Relaxed structures: Fm-3m LiCl(100) on R-3m AgScO2(01-12)

8 cells of LiCl(100) on 5 of AgScO2(01-12), with [011] along [20-2-1]; the film is strained by +0.5% and −0.5% in the plane and +0.2% along its normal. The learned potential PET-MAD placed the film on the substrate, for up to three pairs of terminations. DFT then relaxed up to 6 Å on each side of the interface, with the rest of the substrate held and the rest of the film rigid, and the same atoms of each slab alone.

The interface (35 Ag, 64 Cl, 64 Li, 70 O and 35 Sc atoms), relaxed in r2SCAN+rVV10:
268
Lattice="3.1994 6.4604 0 -12.7975 6.4604 0 0 0 51.2" pbc="T T F"
O -6.4 3.623 6.838
O -3.201 3.623 6.838
O -0.001 3.623 6.838
O -9.599 10.083 6.838
O -6.4 10.083 6.838
Ag -3.2 1.649 7.418
Ag -0.001 1.649 7.418
Sc -7.997 4.682 7.428
Sc -4.798 4.682 7.428
Sc -1.598 4.682 7.428
Sc 1.601 4.682 7.428
Ag -9.599 8.11 7.418
Ag -6.4 8.11 7.418
Ag -3.2 8.11 7.418
Sc -7.997 11.142 7.428
O -9.598 6.079 7.864
O -6.399 6.079 7.864
O -3.199 6.079 7.864
O 0 6.079 7.864
O -9.598 12.54 7.864
O -7.998 4.469 9.442
O -4.799 4.469 9.442
O -1.599 4.469 9.442
O 1.6 4.469 9.442
O -7.998 10.929 9.442
Sc -9.598 5.757 9.948
Sc -6.399 5.757 9.948
Sc -3.2 5.757 9.948
Sc 0 5.757 9.948
Sc -9.598 12.217 9.948
Ag -4.798 2.486 10.024
Ag -1.599 2.486 10.024
Ag -11.197 8.947 10.024
Ag -7.998 8.947 10.024
Ag -4.798 8.947 10.024
O -11.197 6.96 10.559
O -7.997 6.96 10.559
O -4.798 6.96 10.559
O -1.599 6.96 10.559
O 1.601 6.96 10.559
O -9.598 5.272 12.018
O -6.399 5.272 12.018
O -3.199 5.272 12.018
O 0 5.272 12.018
O -9.598 11.732 12.018
Ag -6.399 3.292 12.609
Ag -3.199 3.292 12.609
Ag 0 3.292 12.609
Sc -11.198 6.522 12.609
Sc -7.999 6.522 12.609
Sc -4.799 6.522 12.609
Sc -1.6 6.522 12.609
Sc 1.6 6.522 12.609
Ag -9.598 9.752 12.609
Ag -6.399 9.752 12.609
O 0 1.311 13.2
O -9.598 7.772 13.2
O -6.399 7.772 13.2
O -3.199 7.772 13.2
O 0 7.772 13.2
O -11.198 6.064 14.673
O -7.999 6.064 14.673
O -4.799 6.064 14.673
O -1.6 6.064 14.673
O 1.6 6.064 14.673
Sc 0 0.854 15.264
Ag -7.999 4.084 15.264
Ag -4.799 4.084 15.264
Ag -1.6 4.084 15.264
Ag 1.6 4.084 15.264
Sc -9.598 7.314 15.264
Sc -6.399 7.314 15.264
Sc -3.199 7.314 15.264
Sc 0 7.314 15.264
Ag -7.999 10.544 15.264
O -1.6 2.103 15.855
O -11.198 8.564 15.855
O -7.999 8.564 15.855
O -4.799 8.564 15.855
O -1.6 8.564 15.855
O 0 0.396 17.328
O -9.598 6.856 17.328
O -6.399 6.856 17.328
O -3.199 6.856 17.328
O 0 6.856 17.328
Sc -1.6 1.646 17.919
Ag -9.598 4.876 17.919
Ag -6.399 4.876 17.919
Ag -3.199 4.876 17.919
Ag 0 4.876 17.919
Sc -11.198 8.106 17.919
Sc -7.999 8.106 17.919
Sc -4.799 8.106 17.919
Sc -1.6 8.106 17.919
Ag -9.598 11.336 17.919
O -3.199 2.896 18.51
O 0 2.896 18.51
O -9.598 9.356 18.51
O -6.399 9.356 18.51
O -3.199 9.356 18.51
O -1.599 1.196 19.98
O -11.206 7.646 19.973
O -4.796 7.633 19.963
O -1.591 7.634 19.971
O -7.999 7.65 19.962
Ag -4.797 5.648 20.535
Ag -7.994 5.663 20.492
Sc -6.399 8.871 20.549
Ag -8.011 12.112 20.543
Sc -3.198 2.434 20.582
Sc -0.003 2.408 20.599
Ag -1.61 5.642 20.554
Ag 1.613 5.668 20.551
Sc -3.187 8.83 20.581
Sc -9.604 8.867 20.57
O -8.006 10.116 21.116
O -4.777 10.143 21.063
O -4.82 3.676 21.156
O -1.596 3.666 21.195
O 1.606 3.684 21.154
O -3.251 2.021 22.605
O -9.612 8.465 22.628
O -6.336 8.491 22.6
O 0.036 2.004 22.671
O -3.226 8.478 22.666
Ag -0.062 6.443 22.992
Ag -6.383 6.478 23
Ag -3.22 6.43 23.148
Ag -9.617 6.454 23.054
Sc -7.961 9.745 23.145
Sc -4.81 9.906 23.058
Sc -4.822 3.327 23.186
Sc -1.597 3.283 23.24
Sc 1.629 3.342 23.167
Ag -9.541 12.887 23.153
O -6.428 10.949 23.57
O -6.418 4.547 23.713
O 0.029 4.495 23.735
O -3.208 4.435 23.829
O -9.541 10.893 23.804
Li 0.59 5.169 25.408
Cl -2.008 1.796 25.452
Li -6.415 4.996 25.561
Li -3.286 4.317 25.724
Cl -7.846 8.544 25.655
Li -9.076 10.741 25.654
Cl -5.264 2.916 25.97
Cl -4.631 6.658 26.228
Cl -11.076 9.691 26.207
Cl -8.584 4.781 26.492
Cl -11.935 6.379 26.467
Li -9.627 6.97 26.522
Cl -1.318 5.196 26.607
Li -0.15 1.986 26.703
Li -2.359 7.227 26.719
Li -5.681 8.861 26.663
Cl -0.306 2.417 29.024
Li -9.011 4.853 28.953
Li -1.078 4.88 29.002
Cl 1.307 5.705 29.042
Li -12.255 6.327 28.965
Cl -9.801 7.314 28.973
Cl -5.116 8.858 29.01
Li -10.671 9.79 29.001
Cl -8.255 10.461 29.045
Cl -3.49 4.051 29.064
Cl -6.656 5.679 29.142
Li -4.36 6.403 29.085
Cl -1.945 7.391 29.075
Li -2.693 1.635 29.182
Li -5.829 3.343 29.156
Li -7.511 8.089 29.259
Cl -2.682 1.635 31.607
Li -0.283 2.442 31.607
Cl -5.882 3.25 31.607
Li -3.482 4.057 31.607
Cl -9.081 4.865 31.607
Cl -1.083 4.865 31.607
Li -6.681 5.672 31.607
Li 1.317 5.672 31.607
Cl -12.28 6.48 31.607
Cl -4.282 6.48 31.607
Li -9.881 7.287 31.607
Li -1.882 7.287 31.607
Cl -7.481 8.095 31.607
Li -5.082 8.903 31.607
Cl -10.681 9.71 31.607
Li -8.281 10.518 31.607
Li -2.682 1.635 34.154
Cl -0.283 2.442 34.154
Li -5.882 3.25 34.154
Cl -3.482 4.057 34.154
Li -9.081 4.865 34.154
Li -1.083 4.865 34.154
Cl -6.681 5.672 34.154
Cl 1.317 5.672 34.154
Li -12.28 6.48 34.154
Li -4.282 6.48 34.154
Cl -9.881 7.287 34.154
Cl -1.882 7.287 34.154
Li -7.481 8.095 34.154
Cl -5.082 8.903 34.154
Li -10.681 9.71 34.154
Cl -8.281 10.518 34.154
Cl -2.682 1.635 36.7
Li -0.283 2.442 36.7
Cl -5.882 3.25 36.7
Li -3.482 4.057 36.7
Cl -9.081 4.865 36.7
Cl -1.083 4.865 36.7
Li -6.681 5.672 36.7
Li 1.317 5.672 36.7
Cl -12.28 6.48 36.7
Cl -4.282 6.48 36.7
Li -9.881 7.287 36.7
Li -1.882 7.287 36.7
Cl -7.481 8.095 36.7
Li -5.082 8.903 36.7
Cl -10.681 9.71 36.7
Li -8.281 10.518 36.7
Li -2.682 1.635 39.247
Cl -0.283 2.442 39.247
Li -5.882 3.25 39.247
Cl -3.482 4.057 39.247
Li -9.081 4.865 39.247
Li -1.083 4.865 39.247
Cl -6.681 5.672 39.247
Cl 1.317 5.672 39.247
Li -12.28 6.48 39.247
Li -4.282 6.48 39.247
Cl -9.881 7.287 39.247
Cl -1.882 7.287 39.247
Li -7.481 8.095 39.247
Cl -5.082 8.903 39.247
Li -10.681 9.71 39.247
Cl -8.281 10.518 39.247
Cl -2.683 1.634 41.766
Li -0.274 2.45 41.833
Cl -5.882 3.249 41.766
Li -3.473 4.065 41.833
Cl -9.082 4.864 41.766
Cl -1.083 4.864 41.766
Li -6.673 5.68 41.833
Li 1.326 5.68 41.833
Cl -12.281 6.479 41.766
Cl -4.282 6.479 41.766
Li -9.872 7.295 41.833
Li -1.874 7.295 41.833
Cl -7.482 8.095 41.766
Li -5.073 8.91 41.833
Cl -10.681 9.71 41.766
Li -8.272 10.525 41.833
Li -2.679 1.641 44.196
Li -5.879 3.256 44.196
Li -9.078 4.871 44.196
Li -1.08 4.871 44.196
Li -12.278 6.486 44.196
Li -4.279 6.486 44.196
Li -7.479 8.101 44.196
Li -10.678 9.716 44.196
Cl -0.281 2.443 44.372
Cl -3.48 4.058 44.372
Cl -6.679 5.673 44.372
Cl 1.319 5.673 44.372
Cl -9.879 7.288 44.372
Cl -1.88 7.288 44.372
Cl -5.08 8.904 44.372
Cl -8.279 10.519 44.372

The strained slab of Fm-3m LiCl(100) alone (64 Cl and 64 Li atoms), relaxed in r2SCAN+rVV10:
128
Lattice="3.1994 6.4604 0 -12.7975 6.4604 0 0 0 32" pbc="T T F"
Cl -2.672 1.629 7.056
Cl -5.873 3.239 7.057
Cl -9.07 4.862 7.057
Cl -1.069 4.857 7.056
Cl -12.271 6.472 7.058
Cl -4.273 6.469 7.056
Cl -7.466 8.09 7.058
Cl -10.668 9.702 7.057
Li -0.274 2.441 7.241
Li -3.472 4.066 7.242
Li -6.678 5.679 7.242
Li 1.321 5.677 7.242
Li -9.874 7.283 7.244
Li -1.879 7.303 7.242
Li -5.08 8.906 7.245
Li -8.279 10.513 7.244
Li -2.673 1.631 9.577
Li -5.872 3.247 9.578
Li -9.071 4.861 9.584
Li -1.07 4.861 9.578
Li -12.272 6.48 9.582
Li -4.269 6.474 9.579
Li -7.472 8.092 9.593
Li -10.67 9.709 9.579
Cl -0.271 2.435 9.659
Cl -3.472 4.049 9.659
Cl -6.67 5.665 9.66
Cl 1.328 5.664 9.659
Cl -9.871 7.281 9.66
Cl -1.871 7.281 9.66
Cl -5.072 8.895 9.661
Cl -8.269 10.513 9.66
Cl -2.672 1.627 12.179
Li -0.272 2.435 12.179
Cl -5.871 3.243 12.179
Li -3.471 4.05 12.179
Cl -9.07 4.858 12.179
Cl -1.072 4.858 12.179
Li -6.671 5.665 12.179
Li 1.328 5.665 12.179
Cl -12.27 6.473 12.179
Cl -4.271 6.473 12.179
Li -9.87 7.28 12.179
Li -1.872 7.28 12.179
Cl -7.471 8.088 12.179
Li -5.071 8.895 12.179
Cl -10.67 9.703 12.179
Li -8.271 10.511 12.179
Li -2.672 1.627 14.726
Cl -0.272 2.435 14.726
Li -5.871 3.243 14.726
Cl -3.471 4.05 14.726
Li -9.07 4.858 14.726
Li -1.072 4.858 14.726
Cl -6.671 5.665 14.726
Cl 1.328 5.665 14.726
Li -12.27 6.473 14.726
Li -4.271 6.473 14.726
Cl -9.87 7.28 14.726
Cl -1.872 7.28 14.726
Li -7.471 8.088 14.726
Cl -5.071 8.895 14.726
Li -10.67 9.703 14.726
Cl -8.271 10.511 14.726
Cl -2.672 1.627 17.272
Li -0.272 2.435 17.272
Cl -5.871 3.243 17.272
Li -3.471 4.05 17.272
Cl -9.07 4.858 17.272
Cl -1.072 4.858 17.272
Li -6.671 5.665 17.272
Li 1.328 5.665 17.272
Cl -12.27 6.473 17.272
Cl -4.271 6.473 17.272
Li -9.87 7.28 17.272
Li -1.872 7.28 17.272
Cl -7.471 8.088 17.272
Li -5.071 8.895 17.272
Cl -10.67 9.703 17.272
Li -8.271 10.511 17.272
Li -2.672 1.627 19.819
Cl -0.272 2.435 19.819
Li -5.871 3.243 19.819
Cl -3.471 4.05 19.819
Li -9.07 4.858 19.819
Li -1.072 4.858 19.819
Cl -6.671 5.665 19.819
Cl 1.328 5.665 19.819
Li -12.27 6.473 19.819
Li -4.271 6.473 19.819
Cl -9.87 7.28 19.819
Cl -1.872 7.28 19.819
Li -7.471 8.088 19.819
Cl -5.071 8.895 19.819
Li -10.67 9.703 19.819
Cl -8.271 10.511 19.819
Cl -2.672 1.627 22.338
Cl -5.872 3.242 22.338
Cl -9.071 4.857 22.338
Cl -1.072 4.857 22.338
Cl -12.27 6.472 22.338
Cl -4.272 6.472 22.338
Cl -7.471 8.087 22.338
Cl -10.671 9.702 22.338
Li -0.263 2.442 22.405
Li -3.463 4.058 22.405
Li -6.662 5.673 22.405
Li 1.336 5.673 22.405
Li -9.861 7.288 22.405
Li -1.863 7.288 22.405
Li -5.062 8.903 22.405
Li -8.262 10.518 22.405
Li -2.669 1.633 24.768
Li -5.868 3.248 24.768
Li -9.068 4.864 24.768
Li -1.069 4.864 24.768
Li -12.267 6.479 24.768
Li -4.269 6.479 24.768
Li -7.468 8.094 24.768
Li -10.667 9.709 24.768
Cl -0.27 2.436 24.944
Cl -3.469 4.051 24.944
Cl -6.669 5.666 24.944
Cl 1.33 5.666 24.944
Cl -9.868 7.281 24.944
Cl -1.87 7.281 24.944
Cl -5.069 8.896 24.944
Cl -8.268 10.511 24.944
